Relaxed point defects in Ca5Sb3 (P63/mcm)

Each is one defect in a periodic cell, named by the atoms that it adds and removes. Nearby atoms may have rearranged, and its site needn't be the most stable one. Unless it was free, the lattice is the bulk crystal's, which may come from another functional.

One Ca vacancy (Ca29Sb18, net moment 4.1 μB), relaxed in r2SCAN:
47
Lattice="9.0367 0 -7.0056 -4.5184 7.826 -7.0056 4.5184 7.826 7.0056" pbc="T T T"
Ca 5.683 9.89 -8.871
Sb 7.25 2.941 -8.767
Sb -1.037 7.829 -8.752
Ca 2.195 7.821 -8.762
Sb 7.291 12.644 -8.785
Ca 5.768 5.733 -8.529
Ca 0.041 10.411 -7.006
Ca 0 5.217 -6.946
Ca 7.849 2.129 -5.483
Ca 6.956 7.79 -5.483
Sb 6.262 10.84 -5.259
Sb 1.738 12.636 -5.259
Sb 1.732 3.016 -5.226
Sb 6.172 4.808 -5.244
Sb 1.041 7.818 -5.226
Sb 10.114 7.903 -5.244
Ca 3.361 9.841 -5.249
Ca 7.871 13.643 -5.249
Ca 3.313 5.786 -5.14
Ca -2.149 7.803 -5.14
Ca 9.037 5.217 -3.757
Ca 4.518 2.605 -3.503
Ca 0.003 10.437 -3.503
Ca 9.033 10.437 -3.503
Ca 4.518 13.043 -3.503
Ca 0 5.217 -3.249
Ca 5.723 5.786 -1.866
Ca 11.186 7.803 -1.866
Sb 7.305 3.016 -1.779
Sb 2.865 4.808 -1.761
Sb 7.996 7.818 -1.779
Sb -1.078 7.903 -1.761
Ca 5.676 9.841 -1.757
Ca 1.166 13.643 -1.757
Sb 2.775 10.84 -1.746
Sb 7.299 12.636 -1.746
Ca 1.188 2.129 -1.523
Ca 2.081 7.79 -1.523
Ca 9.037 5.217 -0.06
Ca 8.996 10.411 0
Ca 0 10.482 0
Ca 3.269 5.733 1.523
Sb 10.074 7.829 1.746
Sb 1.787 2.941 1.761
Ca 6.842 7.821 1.757
Sb 1.746 12.644 1.779
Ca 3.354 9.89 1.866

One Sb vacancy (Ca30Sb17, net moment 6.7 μB), relaxed in r2SCAN:
47
Lattice="9.0367 0 -7.0056 -4.5184 7.826 -7.0056 4.5184 7.826 7.0056" pbc="T T T"
Ca 2.287 7.826 -8.933
Ca 5.665 5.867 -8.784
Ca 5.665 9.785 -8.784
Sb 7.284 3.023 -8.734
Sb 7.284 12.629 -8.734
Sb -0.887 7.826 -8.501
Ca 4.502 2.639 -7.002
Ca 9.017 5.217 -7.009
Ca 9.017 10.435 -7.009
Ca 4.502 13.014 -7.002
Ca 7.906 1.984 -5.27
Sb 6.226 4.796 -5.251
Sb 10.007 7.826 -5.277
Sb 6.226 10.856 -5.251
Ca 7.906 13.668 -5.27
Sb 1.77 2.99 -5.232
Ca 3.271 5.884 -5.249
Ca -1.959 7.826 -5.236
Ca 6.721 7.826 -5.197
Ca 3.271 9.768 -5.249
Sb 1.77 12.662 -5.232
Ca 4.489 2.578 -3.486
Ca 0.011 5.098 -3.49
Ca 9.034 5.212 -3.508
Ca 9.034 10.44 -3.508
Ca 0.011 10.554 -3.49
Ca 4.489 13.074 -3.486
Sb -0.923 7.826 -1.949
Sb 7.279 3.048 -1.764
Sb 2.743 4.781 -1.752
Ca 5.635 5.854 -1.849
Sb 8.01 7.826 -1.754
Ca 5.635 9.798 -1.849
Sb 2.743 10.871 -1.752
Sb 7.279 12.604 -1.764
Ca 1.165 1.933 -1.67
Ca 11.254 7.826 -1.696
Ca 1.165 13.719 -1.67
Ca 2.271 7.826 -1.558
Ca 4.543 2.74 0.012
Ca 4.543 12.912 0.012
Ca 6.792 7.826 1.547
Sb 1.756 3.04 1.759
Ca 3.373 5.877 1.812
Sb 10.042 7.826 1.763
Ca 3.373 9.775 1.812
Sb 1.756 12.612 1.759
